Relaxed structures from a DFT study of Sn on Se's site in free-standing monolayer 1T-SnSe2

They can include metastable forms and reference structures, such as a clean host or a free molecule. Learned potentials proposed many of the starting structures, and made any amorphous part.

A slab (Se71Sn37, charge +2), relaxed in r2SCAN+rVV10:
108
Lattice="22.8928 0 0 -11.4464 19.8258 0 0 0 19" pbc="T T F"
Se 18.975 4.506 7.277
Se 17.036 7.822 7.337
Se 11.466 17.451 7.325
Se 17.164 1.104 7.411
Se 21.089 1.147 7.405
Se 15.21 4.421 7.441
Se 7.645 17.614 7.437
Se 1.941 1.066 7.506
Se 13.346 1.102 7.521
Se 11.407 4.401 7.546
Se 0.023 4.523 7.472
Se 9.51 7.692 7.549
Se 13.297 7.719 7.478
Se -3.814 11.03 7.53
Se 7.609 10.99 7.534
Se 11.424 11.003 7.499
Se 15.238 11.052 7.501
Se 5.72 14.312 7.522
Se 9.52 14.269 7.472
Se 13.372 14.295 7.502
Se 3.815 17.62 7.508
Se 5.732 1.115 7.641
Se 9.532 1.1 7.595
Se 7.575 4.386 7.635
Se -1.861 7.663 7.578
Se 5.715 7.674 7.595
Se 0.014 11.012 7.566
Se 3.805 11.008 7.577
Se -5.72 14.332 7.564
Se -1.902 14.329 7.566
Se 1.907 14.316 7.559
Se -7.611 17.641 7.577
Se -3.805 17.64 7.595
Se 0.001 17.627 7.568
Se 3.715 4.379 7.747
Se 1.934 7.714 7.651
Sn 20.837 3.453 8.699
Sn 18.88 6.776 8.796
Sn 11.485 19.561 8.767
Sn 17.117 3.301 8.961
Sn 15.202 6.627 9.008
Sn 9.519 16.463 9.006
Sn 7.623 19.82 8.967
Sn 1.835 3.162 9.12
Sn 13.334 3.301 9.087
Sn 11.43 6.609 9.111
Sn 5.725 9.924 9.147
Sn 9.528 9.907 9.108
Sn 13.329 9.92 9.073
Sn -5.763 9.977 9.068
Sn -1.917 9.957 9.13
Sn -3.809 13.238 9.137
Sn 0 13.23 9.146
Sn 3.816 13.224 9.134
Sn 7.62 13.203 9.094
Sn 11.44 13.197 9.069
Sn 15.258 13.219 9.122
Sn -9.498 16.463 9.076
Sn 1.911 16.523 9.13
Sn 5.717 16.52 9.072
Sn 0.008 19.823 9.148
Sn 3.813 19.821 9.066
Sn 9.542 3.296 9.175
Sn 0.056 6.633 9.221
Sn 3.887 6.63 9.226
Sn 7.648 6.603 9.18
Sn 1.906 9.94 9.186
Sn -5.695 16.514 9.165
Sn -1.894 16.525 9.162
Sn -7.57 19.807 9.214
Sn -3.79 19.817 9.203
Sn 5.741 3.277 9.285
Se 19.184 2.241 10.451
Se 17.279 5.524 10.499
Se 9.616 18.813 10.505
Se 15.323 2.227 10.624
Se -3.858 8.744 10.604
Se 15.265 8.793 10.616
Se 11.434 15.447 10.614
Se 7.655 15.462 10.644
Se -9.642 18.772 10.619
Se 5.775 18.76 10.613
Se 11.494 2.207 10.721
Se 9.574 5.512 10.739
Se 13.403 5.51 10.655
Se -0.083 8.85 10.74
Se 7.641 8.827 10.722
Se 11.455 8.817 10.676
Se -5.731 12.109 10.701
Se -1.929 12.127 10.721
Se 1.904 12.134 10.739
Se 5.736 12.143 10.711
Se 9.542 12.132 10.669
Se 13.339 12.112 10.67
Se -7.652 15.421 10.717
Se -3.806 15.409 10.741
Se 0.017 15.424 10.729
Se 3.841 15.442 10.693
Se 1.951 18.74 10.696
Se 3.891 2.119 10.831
Se 7.685 2.187 10.799
Se -1.625 5.116 10.752
Se 5.752 5.517 10.808
Se 3.833 8.848 10.766
Se -5.711 18.68 10.776
Se -1.877 18.716 10.755
Se 1.914 5.898 11.054
Sn 0.571 3.67 11.723

A slab (Se71Sn37), relaxed in r2SCAN+rVV10:
108
Lattice="22.8928 0 0 -11.4464 19.8258 0 0 0 19" pbc="T T F"
Se 20.839 1.131 7.482
Se 18.862 4.537 7.536
Se 2.211 1.027 7.596
Se -0.032 4.443 7.691
Se 13.345 1.1 7.829
Se 17.155 1.09 7.75
Se 15.178 4.427 7.754
Se -1.898 7.74 7.786
Se 13.321 7.731 7.827
Se 17.124 7.778 7.782
Se 0.019 11.024 7.845
Se 11.458 17.538 7.822
Se 3.825 17.604 7.83
Se 7.643 17.585 7.837
Se 5.782 1.102 7.923
Se 9.548 1.089 7.887
Se 7.593 4.398 7.917
Se 11.409 4.405 7.85
Se 1.937 7.7 7.851
Se 5.701 7.668 7.907
Se 9.512 7.706 7.873
Se -3.823 11.036 7.859
Se 3.813 11.005 7.862
Se 7.622 11.004 7.868
Se 11.435 11.024 7.866
Se 15.248 11.05 7.87
Se -5.71 14.322 7.912
Se -1.903 14.32 7.881
Se 1.914 14.314 7.863
Se 5.722 14.312 7.854
Se 9.548 14.317 7.875
Se 13.357 14.342 7.909
Se -3.795 17.616 7.909
Se 0.005 17.618 7.87
Se 3.736 4.34 8.027
Se -7.598 17.603 7.954
Sn 0.068 0.174 8.685
Sn 20.783 3.482 8.863
Sn 17.11 3.326 9.254
Sn -3.841 6.681 9.303
Sn 7.623 19.815 9.318
Sn 13.337 3.31 9.396
Sn 0.013 6.591 9.371
Sn 11.429 6.613 9.426
Sn 15.238 6.627 9.359
Sn -5.734 9.937 9.426
Sn -1.903 9.92 9.406
Sn 1.902 9.895 9.432
Sn 5.712 9.897 9.449
Sn 9.529 9.906 9.445
Sn 13.344 9.919 9.434
Sn 0.007 13.21 9.441
Sn 3.814 13.203 9.437
Sn 7.622 13.206 9.438
Sn 1.912 16.518 9.432
Sn 5.715 16.512 9.425
Sn 0.006 19.823 9.443
Sn 3.804 19.821 9.379
Sn 3.871 0.015 9.489
Sn 5.729 3.288 9.537
Sn 9.539 3.301 9.463
Sn 3.792 6.578 9.515
Sn 7.614 6.598 9.484
Sn -7.622 13.224 9.483
Sn -3.804 13.217 9.466
Sn 11.449 13.207 9.458
Sn -9.512 16.517 9.513
Sn -5.694 16.512 9.517
Sn -1.895 16.517 9.466
Sn 9.547 16.506 9.462
Sn -3.788 19.818 9.497
Sn 1.86 3.224 9.649
Se 19.296 2.265 10.719
Se -1.953 5.391 10.79
Se 15.33 2.228 10.929
Se 17.193 5.486 10.864
Se 5.726 18.777 10.945
Se 11.502 2.206 11.015
Se 9.559 5.516 11.034
Se 13.375 5.511 10.968
Se -3.829 8.777 10.97
Se -0.036 8.786 10.973
Se 3.811 8.822 11.031
Se 7.634 8.819 11.035
Se 11.448 8.808 11.01
Se 15.265 8.79 10.983
Se -5.712 12.094 11.042
Se -1.901 12.1 11.018
Se 1.908 12.103 11.015
Se 5.72 12.119 11.019
Se 9.534 12.114 11.022
Se 13.349 12.102 11.036
Se 0.02 15.413 11.025
Se 3.824 15.425 11.01
Se 7.619 15.412 11.008
Se 11.444 15.421 11.04
Se 1.933 18.737 10.998
Se 7.694 2.209 11.073
Se 5.728 5.507 11.093
Se 1.837 5.643 11.095
Se -7.628 15.384 11.089
Se -3.781 15.396 11.065
Se 9.313 18.64 11.123
Se -5.681 18.711 11.076
Se -1.866 18.718 11.05
Se 3.977 2.097 11.162
Se -9.36 18.625 11.216
Sn -0.01 0.498 11.518

A slab (Se71Sn37), relaxed in r2SCAN+rVV10:
108
Lattice="22.8928 0 0 -11.4464 19.8258 0 0 0 19" pbc="T T F"
Se 2.051 1.13 7.482
Se 4.031 4.538 7.539
Se 20.682 1.023 7.592
Se 0.035 4.448 7.686
Se 5.739 1.088 7.757
Se 9.546 1.097 7.843
Se 7.714 4.425 7.762
Se 1.897 7.745 7.793
Se 9.571 7.731 7.834
Se 5.767 7.779 7.789
Se 11.434 17.534 7.822
Se -7.64 17.583 7.845
Se -3.824 17.601 7.849
Se 13.34 1.087 7.897
Se 17.107 1.102 7.924
Se 11.481 4.404 7.859
Se 15.297 4.399 7.922
Se -1.939 7.705 7.861
Se 13.38 7.707 7.882
Se 17.19 7.672 7.918
Se -3.813 11.008 7.883
Se -0.022 11.027 7.865
Se 3.82 11.037 7.873
Se 7.642 11.049 7.879
Se 11.458 11.022 7.874
Se 15.272 11.005 7.883
Se -5.72 14.311 7.873
Se -1.915 14.314 7.889
Se 1.899 14.318 7.902
Se 5.705 14.32 7.922
Se 9.534 14.338 7.912
Se 13.346 14.314 7.883
Se -0.008 17.615 7.89
Se 3.789 17.613 7.919
Se 19.152 4.344 8.026
Se 7.595 17.6 7.954
Sn -0.07 0.172 8.686
Sn 2.106 3.483 8.861
Sn 5.78 3.325 9.259
Sn 3.84 6.681 9.309
Sn -7.624 19.815 9.321
Sn 9.554 3.31 9.406
Sn -0.013 6.59 9.374
Sn 7.653 6.626 9.366
Sn 11.462 6.612 9.435
Sn 1.901 9.92 9.421
Sn 5.732 9.936 9.436
Sn 9.547 9.918 9.442
Sn -5.717 16.512 9.442
Sn -3.806 19.821 9.393
Sn 19.021 0.014 9.485
Sn 13.352 3.3 9.47
Sn 17.162 3.288 9.538
Sn -3.794 6.578 9.52
Sn 15.277 6.598 9.493
Sn -5.714 9.897 9.466
Sn -1.903 9.895 9.451
Sn 13.362 9.906 9.456
Sn -7.623 13.206 9.453
Sn -3.816 13.203 9.462
Sn -0.008 13.21 9.467
Sn 3.803 13.217 9.482
Sn 7.621 13.223 9.49
Sn 11.442 13.207 9.465
Sn -1.913 16.517 9.457
Sn 1.893 16.517 9.485
Sn 5.693 16.512 9.523
Sn 9.511 16.516 9.513
Sn 13.343 16.504 9.465
Sn -0.008 19.822 9.458
Sn 3.787 19.817 9.503
Sn -1.862 3.225 9.643
Se 3.589 2.264 10.72
Se 1.951 5.389 10.791
Se 7.559 2.23 10.939
Se 5.698 5.485 10.87
Se 11.39 2.208 11.026
Se 9.516 5.51 10.976
Se 13.332 5.515 11.042
Se -3.813 8.817 11.045
Se 0.035 8.781 10.986
Se 3.829 8.774 10.98
Se 7.627 8.789 10.991
Se 11.442 8.807 11.02
Se 15.256 8.817 11.048
Se -5.724 12.118 11.039
Se -1.909 12.101 11.038
Se 1.903 12.098 11.037
Se 9.542 12.102 11.043
Se 13.355 12.114 11.033
Se -7.625 15.414 11.02
Se -3.828 15.427 11.033
Se -0.02 15.414 11.049
Se 11.446 15.421 11.043
Se -1.935 18.741 11.016
Se -5.731 18.78 10.957
Se 15.2 2.209 11.077
Se 17.165 5.504 11.097
Se -1.839 5.64 11.096
Se 5.713 12.093 11.053
Se 3.783 15.397 11.079
Se 7.628 15.385 11.093
Se -9.317 18.64 11.124
Se 1.868 18.72 11.064
Se 5.684 18.713 11.079
Se 18.918 2.098 11.158
Se 9.361 18.626 11.213
Sn 0.011 0.5 11.518

A slab (Se71Sn37, net moment 2 μB), relaxed in r2SCAN+rVV10:
108
Lattice="22.8928 0 0 -11.4464 19.8258 0 0 0 19" pbc="T T F"
Se 2.15 1.067 7.532
Se 20.818 1.1 7.475
Se 18.892 4.511 7.537
Se -0.003 4.394 7.618
Se 17.142 1.086 7.749
Se 3.885 4.439 7.732
Se 15.2 4.421 7.735
Se -1.91 7.721 7.719
Se 1.928 7.701 7.75
Se 17.129 7.751 7.735
Se 5.769 1.081 7.838
Se 9.545 1.093 7.848
Se 13.342 1.089 7.813
Se 7.654 4.407 7.817
Se 11.423 4.407 7.813
Se 5.737 7.716 7.8
Se 9.535 7.709 7.809
Se 13.327 7.727 7.783
Se -3.813 11.032 7.8
Se 0.002 11.027 7.79
Se 3.825 11.019 7.805
Se 7.628 11.029 7.815
Se 11.446 11.03 7.812
Se 15.245 11.048 7.811
Se -1.904 14.314 7.836
Se 1.909 14.317 7.826
Se 5.722 14.313 7.824
Se 9.546 14.333 7.836
Se 13.355 14.334 7.849
Se 0.006 17.623 7.84
Se 3.81 17.614 7.815
Se 7.646 17.601 7.826
Se 11.448 17.572 7.789
Se -5.716 14.326 7.853
Se -7.608 17.608 7.886
Se -3.811 17.619 7.861
Sn 0.028 0.177 8.693
Sn 20.782 3.432 8.907
Sn 2.02 3.338 9.196
Sn 17.104 3.315 9.258
Sn 0.005 6.604 9.285
Sn 15.24 6.623 9.326
Sn -3.845 6.662 9.262
Sn 7.597 19.813 9.333
Sn 5.766 3.301 9.39
Sn 9.548 3.306 9.416
Sn 13.337 3.31 9.379
Sn 3.826 6.625 9.357
Sn 7.636 6.612 9.391
Sn 11.439 6.615 9.383
Sn -5.732 9.929 9.368
Sn -1.903 9.914 9.35
Sn 1.904 9.906 9.364
Sn 5.724 9.916 9.387
Sn 9.536 9.914 9.393
Sn 13.349 9.918 9.383
Sn -7.622 13.217 9.42
Sn -3.806 13.212 9.412
Sn 0.003 13.211 9.398
Sn 3.812 13.21 9.398
Sn 7.623 13.213 9.402
Sn 11.448 13.206 9.408
Sn -1.897 16.515 9.428
Sn 1.907 16.516 9.408
Sn 5.71 16.513 9.412
Sn 9.539 16.502 9.435
Sn -7.577 19.817 9.419
Sn -3.786 19.815 9.439
Sn 0.004 19.821 9.418
Sn 3.794 19.818 9.375
Sn -9.524 16.504 9.462
Sn -5.697 16.509 9.461
Se 19.214 2.249 10.76
Se -1.921 5.409 10.755
Se 17.198 5.491 10.843
Se 15.314 2.221 10.925
Se 1.876 5.498 10.883
Se 13.368 5.525 10.942
Se -3.806 8.766 10.914
Se -0.021 8.76 10.911
Se 3.809 8.787 10.95
Se 15.262 8.792 10.939
Se 3.795 2.187 10.951
Se 7.64 2.213 11.001
Se 11.462 2.204 10.992
Se 5.703 5.508 10.953
Se 9.543 5.521 10.977
Se 7.621 8.807 10.97
Se 11.454 8.808 10.963
Se -5.714 12.1 10.984
Se -1.9 12.088 10.967
Se 1.905 12.099 10.967
Se 5.717 12.108 10.977
Se 9.534 12.12 10.979
Se 13.355 12.106 10.981
Se -7.616 15.386 11.028
Se -3.798 15.395 11.018
Se 0.016 15.402 10.993
Se 3.807 15.411 10.988
Se 7.627 15.4 10.992
Se 11.436 15.412 11.001
Se -5.692 18.735 11.02
Se -1.886 18.728 11.014
Se 1.919 18.73 10.983
Se 5.713 18.774 10.953
Se 9.344 18.64 11.112
Se -9.357 18.632 11.166
Sn 0.001 0.489 11.525

A slab (Se71Sn37, charge +1, net moment 1 μB), relaxed in r2SCAN+rVV10:
108
Lattice="22.8928 0 0 -11.4464 19.8258 0 0 0 19" pbc="T T F"
Se 2.061 0.915 7.506
Se -0.102 4.542 7.469
Se 18.882 4.528 7.5
Se 21.001 1.151 7.599
Se 17.159 1.098 7.694
Se 15.191 4.418 7.722
Se -1.902 7.738 7.748
Se 17.124 7.77 7.722
Se 11.459 17.548 7.691
Se 7.638 17.607 7.715
Se 9.541 1.092 7.836
Se 13.34 1.101 7.788
Se 3.862 4.43 7.783
Se 7.608 4.397 7.837
Se 11.415 4.401 7.799
Se 1.934 7.722 7.83
Se 5.715 7.696 7.827
Se 9.525 7.707 7.797
Se 13.328 7.72 7.766
Se -3.814 11.023 7.806
Se 0.017 11.017 7.819
Se 3.811 11.013 7.82
Se 7.621 11.003 7.795
Se 11.439 11.009 7.779
Se 15.258 11.027 7.788
Se -5.704 14.311 7.819
Se -1.899 14.318 7.83
Se 1.91 14.316 7.821
Se 5.719 14.315 7.785
Se 9.539 14.3 7.76
Se 13.367 14.303 7.775
Se -7.595 17.592 7.799
Se -3.795 17.619 7.837
Se 0.002 17.62 7.825
Se 3.812 17.611 7.774
Se 5.75 1.105 7.863
Sn 1.767 3.189 8.69
Sn 20.749 3.431 8.856
Sn 17.1 3.303 9.239
Sn 19.027 6.667 9.24
Sn 11.485 19.709 9.167
Sn 0.001 6.647 9.33
Sn 15.236 6.622 9.313
Sn -9.51 16.482 9.343
Sn 5.727 16.526 9.34
Sn 9.532 16.503 9.312
Sn 3.815 19.82 9.333
Sn 7.635 19.819 9.252
Sn 5.748 3.3 9.445
Sn 9.544 3.297 9.407
Sn 13.333 3.304 9.357
Sn 3.838 6.62 9.43
Sn 7.645 6.614 9.397
Sn 11.439 6.611 9.37
Sn -1.911 9.938 9.376
Sn 1.913 9.936 9.415
Sn 5.727 9.923 9.392
Sn 9.538 9.915 9.37
Sn 13.345 9.917 9.359
Sn 17.155 9.929 9.365
Sn -7.626 13.208 9.382
Sn -3.808 13.218 9.403
Sn 0.006 13.224 9.408
Sn 3.823 13.225 9.391
Sn 7.631 13.215 9.359
Sn 11.447 13.21 9.351
Sn -5.696 16.5 9.404
Sn -1.895 16.516 9.414
Sn 1.915 16.522 9.39
Sn -7.595 19.782 9.383
Sn -3.789 19.809 9.438
Sn 0.009 19.82 9.4
Se 19.18 2.269 10.711
Se -1.86 5.307 10.726
Se 17.203 5.487 10.826
Se 9.53 18.758 10.843
Se 15.302 2.219 10.899
Se 13.375 5.508 10.926
Se -3.812 8.758 10.918
Se 11.449 8.814 10.943
Se 15.262 8.795 10.924
Se 9.544 12.125 10.938
Se 13.344 12.111 10.943
Se 7.648 15.446 10.915
Se 11.447 15.442 10.906
Se -9.534 18.731 10.91
Se 5.763 18.759 10.884
Se 7.662 2.206 11.01
Se 11.474 2.205 10.973
Se 5.728 5.506 10.989
Se 9.549 5.512 10.97
Se -0.038 8.798 10.951
Se 3.825 8.831 10.985
Se 7.637 8.818 10.964
Se -5.719 12.095 10.969
Se -1.91 12.107 10.98
Se 1.915 12.123 10.988
Se 5.735 12.13 10.963
Se -7.64 15.41 10.962
Se -3.805 15.406 10.992
Se 0.017 15.422 10.986
Se 3.841 15.438 10.954
Se -5.721 18.691 10.988
Se -1.881 18.715 11.001
Se 1.937 18.734 10.956
Se 3.995 2.092 11.136
Se 1.888 5.725 11.109
Sn 1.492 3.067 11.531

A slab (Se71Sn37, charge +1, net moment 1 μB), relaxed in HSE06:
108
Lattice="22.9362 0 0 -11.4681 19.8634 0 0 0 19" pbc="T T F"
Se 2.086 0.915 7.525
Se -0.085 4.537 7.459
Se 18.903 4.549 7.459
Se 21.032 1.152 7.599
Se 17.187 1.098 7.671
Se 15.215 4.431 7.692
Se -1.908 7.743 7.722
Se 13.347 7.743 7.748
Se 17.148 7.79 7.695
Se 3.82 17.643 7.745
Se 7.66 17.642 7.713
Se 11.485 17.59 7.729
Se 9.552 1.093 7.817
Se 13.362 1.102 7.755
Se 3.873 4.436 7.783
Se 7.619 4.404 7.826
Se 11.43 4.414 7.775
Se 1.937 7.727 7.808
Se 5.725 7.711 7.811
Se 9.542 7.727 7.782
Se -3.824 11.042 7.783
Se 0.015 11.034 7.787
Se 3.821 11.034 7.792
Se 7.639 11.03 7.784
Se 11.46 11.04 7.778
Se 15.281 11.055 7.781
Se -5.722 14.34 7.816
Se -1.907 14.342 7.804
Se 1.913 14.34 7.787
Se 5.736 14.343 7.767
Se 9.561 14.337 7.772
Se 13.389 14.337 7.793
Se -7.614 17.624 7.819
Se -3.809 17.652 7.828
Se -0.002 17.651 7.794
Se 5.76 1.1 7.872
Sn 1.782 3.19 8.691
Sn 20.768 3.443 8.799
Sn 17.121 3.306 9.196
Sn 19.056 6.682 9.193
Sn 11.512 19.754 9.205
Sn 7.646 19.861 9.229
Sn 13.353 3.31 9.313
Sn 11.458 6.626 9.336
Sn 15.26 6.636 9.273
Sn 0.001 6.651 9.295
Sn 9.555 9.937 9.347
Sn 13.367 9.938 9.337
Sn 17.185 9.948 9.331
Sn -1.915 9.954 9.333
Sn 7.644 13.243 9.338
Sn 11.467 13.239 9.349
Sn 3.829 13.251 9.348
Sn 9.548 16.541 9.32
Sn 1.917 16.552 9.341
Sn 5.735 16.559 9.307
Sn 3.817 19.857 9.287
Sn 5.765 3.305 9.432
Sn 9.562 3.303 9.374
Sn 3.847 6.635 9.402
Sn 7.66 6.629 9.367
Sn 5.737 9.945 9.359
Sn 1.915 9.954 9.37
Sn -7.641 13.232 9.372
Sn -3.815 13.241 9.37
Sn 0.005 13.247 9.36
Sn -9.526 16.514 9.36
Sn -5.706 16.529 9.395
Sn -1.898 16.545 9.376
Sn -7.608 19.818 9.392
Sn -3.793 19.845 9.417
Sn 0.008 19.857 9.355
Se 19.193 2.288 10.658
Se -1.868 5.308 10.662
Se 15.319 2.223 10.84
Se 17.235 5.5 10.765
Se 5.757 18.798 10.834
Se 9.516 18.788 10.836
Se 11.498 2.208 10.916
Se 5.742 5.524 10.95
Se 9.569 5.524 10.923
Se 13.399 5.517 10.871
Se -3.82 8.769 10.861
Se -0.041 8.815 10.893
Se 7.648 8.835 10.92
Se 11.469 8.827 10.903
Se 15.292 8.807 10.877
Se 3.829 8.857 10.934
Se -5.724 12.11 10.929
Se -1.91 12.126 10.923
Se 1.913 12.146 10.926
Se 9.554 12.145 10.909
Se 13.371 12.128 10.918
Se 5.738 12.155 10.914
Se -7.643 15.426 10.947
Se 0.018 15.447 10.926
Se 3.839 15.466 10.897
Se 7.646 15.471 10.884
Se 11.465 15.467 10.901
Se -9.525 18.749 10.921
Se 1.938 18.768 10.894
Se 7.69 2.21 10.973
Se -3.802 15.429 10.951
Se -5.715 18.724 10.966
Se -1.876 18.748 10.952
Se 4.031 2.095 11.127
Se 1.896 5.762 11.073
Sn 1.541 3.104 11.541

A slab (Se71Sn37, net moment 2 μB), relaxed in HSE06:
108
Lattice="22.9362 0 0 -11.4681 19.8634 0 0 0 19" pbc="T T F"
Se 2.163 1.052 7.529
Se 20.876 1.099 7.468
Se 18.897 4.533 7.495
Se -0.012 4.405 7.604
Se 17.181 1.093 7.738
Se 3.878 4.438 7.743
Se 15.222 4.434 7.72
Se -1.917 7.743 7.697
Se 1.931 7.712 7.733
Se 17.154 7.77 7.718
Se 5.78 1.081 7.827
Se 9.568 1.097 7.832
Se 13.373 1.091 7.802
Se 7.666 4.415 7.809
Se 11.441 4.418 7.803
Se 5.743 7.727 7.792
Se 9.55 7.722 7.801
Se 13.347 7.744 7.775
Se 3.835 11.041 7.789
Se 7.641 11.049 7.807
Se 11.468 11.05 7.805
Se -3.821 11.054 7.779
Se 0.001 11.05 7.767
Se 15.268 11.069 7.8
Se -1.906 14.34 7.814
Se 1.917 14.347 7.81
Se 5.736 14.341 7.816
Se -5.728 14.352 7.836
Se 9.564 14.36 7.833
Se 13.379 14.357 7.842
Se -3.818 17.649 7.841
Se 3.821 17.649 7.807
Se 7.669 17.637 7.821
Se 11.468 17.602 7.793
Se 0.014 17.657 7.823
Se -7.619 17.637 7.881
Sn 0.041 0.172 8.69
Sn 20.8 3.46 8.832
Sn 2.017 3.332 9.218
Sn 17.128 3.326 9.222
Sn -3.856 6.688 9.225
Sn 0.002 6.618 9.25
Sn 3.827 6.634 9.339
Sn 15.264 6.639 9.301
Sn -1.908 9.939 9.312
Sn 1.906 9.926 9.329
Sn -5.746 9.951 9.34
Sn 7.617 19.853 9.31
Sn 5.777 3.303 9.373
Sn 9.566 3.312 9.39
Sn 13.359 3.317 9.356
Sn 7.646 6.623 9.37
Sn 11.457 6.628 9.362
Sn 5.732 9.933 9.36
Sn 9.552 9.931 9.372
Sn 13.371 9.937 9.362
Sn -7.636 13.239 9.395
Sn -3.813 13.238 9.377
Sn 0.005 13.238 9.363
Sn 3.82 13.235 9.371
Sn 7.636 13.235 9.382
Sn 11.469 13.227 9.389
Sn -9.536 16.528 9.445
Sn -5.704 16.536 9.43
Sn -1.897 16.545 9.393
Sn 1.913 16.547 9.381
Sn 5.723 16.544 9.394
Sn 9.557 16.529 9.421
Sn -7.588 19.853 9.397
Sn -3.791 19.851 9.406
Sn 0.005 19.858 9.389
Sn 3.803 19.856 9.351
Se 19.268 2.269 10.694
Se -1.937 5.421 10.69
Se 17.233 5.501 10.793
Se 3.832 2.175 10.933
Se 15.35 2.228 10.885
Se 1.871 5.535 10.855
Se 5.714 5.519 10.92
Se 9.56 5.528 10.939
Se 13.393 5.538 10.905
Se -3.812 8.789 10.867
Se -0.03 8.784 10.859
Se 3.814 8.811 10.907
Se 7.629 8.823 10.933
Se 11.476 8.823 10.929
Se 15.29 8.808 10.9
Se -5.721 12.124 10.941
Se -1.904 12.112 10.917
Se 1.905 12.124 10.92
Se 5.724 12.127 10.937
Se 9.55 12.142 10.945
Se 13.382 12.126 10.946
Se 0.018 15.431 10.946
Se 1.923 18.765 10.943
Se 5.725 18.819 10.916
Se 7.667 2.211 10.96
Se 11.482 2.207 10.95
Se -7.618 15.406 10.989
Se -3.803 15.423 10.97
Se 3.81 15.44 10.95
Se 7.641 15.423 10.959
Se 11.458 15.437 10.969
Se -5.694 18.761 10.975
Se -1.888 18.762 10.967
Se -9.354 18.648 11.142
Se 9.351 18.661 11.082
Sn 0.009 0.44 11.532

A slab (Se71Sn37, charge -1, net moment 1 μB), relaxed in r2SCAN+rVV10:
108
Lattice="22.8928 0 0 -11.4464 19.8258 0 0 0 19" pbc="T T F"
Se -0.094 4.526 7.491
Se 2.118 0.878 7.601
Se 18.853 4.526 7.575
Se 20.929 1.091 7.697
Se 17.143 1.082 7.81
Se 3.887 4.446 7.824
Se 15.191 4.422 7.814
Se -1.915 7.738 7.781
Se 1.942 7.709 7.849
Se 17.108 7.761 7.797
Se 9.54 1.088 7.93
Se 13.33 1.09 7.882
Se 7.625 4.398 7.918
Se 11.403 4.407 7.893
Se 5.727 7.707 7.89
Se 9.527 7.708 7.887
Se 13.32 7.734 7.865
Se -3.815 11.03 7.873
Se 0.002 11.024 7.862
Se 3.824 11.025 7.877
Se 7.626 11.033 7.89
Se 11.446 11.045 7.907
Se 15.236 11.049 7.896
Se -5.711 14.315 7.927
Se -1.906 14.306 7.905
Se 1.909 14.316 7.892
Se 5.727 14.316 7.884
Se 9.563 14.359 7.934
Se -7.599 17.572 7.945
Se -3.808 17.61 7.933
Se 0.006 17.622 7.906
Se 3.804 17.608 7.867
Se 7.66 17.607 7.871
Se 5.756 1.072 7.962
Se 13.342 14.344 7.95
Se 11.456 17.726 8.045
Sn 1.789 3.162 8.684
Sn 20.742 3.382 8.892
Sn 17.098 3.293 9.334
Sn -0.002 6.624 9.338
Sn 19.032 6.647 9.297
Sn 19.1 0.001 9.388
Sn 15.233 6.622 9.4
Sn -1.912 9.925 9.419
Sn 17.155 9.923 9.446
Sn 3.811 19.82 9.429
Sn 5.739 3.287 9.519
Sn 9.536 3.295 9.498
Sn 13.329 3.304 9.454
Sn 3.828 6.611 9.472
Sn 7.637 6.612 9.472
Sn 11.434 6.615 9.463
Sn 1.907 9.921 9.452
Sn 5.724 9.927 9.458
Sn 9.536 9.925 9.472
Sn 13.34 9.927 9.469
Sn -7.63 13.22 9.505
Sn -3.813 13.213 9.486
Sn 0.003 13.214 9.467
Sn 3.823 13.224 9.462
Sn 7.636 13.235 9.473
Sn 11.444 13.238 9.517
Sn -5.705 16.504 9.525
Sn -1.899 16.512 9.495
Sn 1.915 16.52 9.467
Sn 5.733 16.537 9.454
Sn 9.551 16.561 9.537
Sn -7.62 19.775 9.5
Sn -3.796 19.806 9.532
Sn 0.004 19.818 9.488
Sn -9.527 16.53 9.563
Sn 0.036 0.093 9.658
Se 19.149 2.293 10.819
Se -1.863 5.32 10.753
Se 17.196 5.494 10.902
Se 15.293 2.226 10.998
Se 13.366 5.525 11.018
Se -3.795 8.735 10.974
Se -0.055 8.773 10.978
Se 3.829 8.815 11.031
Se 7.616 8.811 11.043
Se 11.451 8.807 11.045
Se 15.253 8.788 11.015
Se -1.906 12.089 11.038
Se 1.909 12.117 11.041
Se 5.717 12.116 11.042
Se 3.818 15.423 11.039
Se 1.923 18.728 11.041
Se 5.728 18.778 10.995
Se 7.667 2.215 11.102
Se 11.456 2.2 11.065
Se 5.717 5.522 11.052
Se 9.541 5.517 11.055
Se 1.867 5.733 11.131
Se -5.703 12.083 11.063
Se 9.526 12.12 11.065
Se 13.35 12.096 11.074
Se -7.605 15.37 11.105
Se -3.8 15.39 11.085
Se 0.024 15.404 11.056
Se 7.627 15.417 11.054
Se 11.438 15.418 11.12
Se -5.694 18.701 11.093
Se -1.874 18.719 11.087
Se 9.39 18.719 11.114
Se 3.98 2.095 11.23
Se -9.373 18.657 11.18
Sn 1.465 3.051 11.509
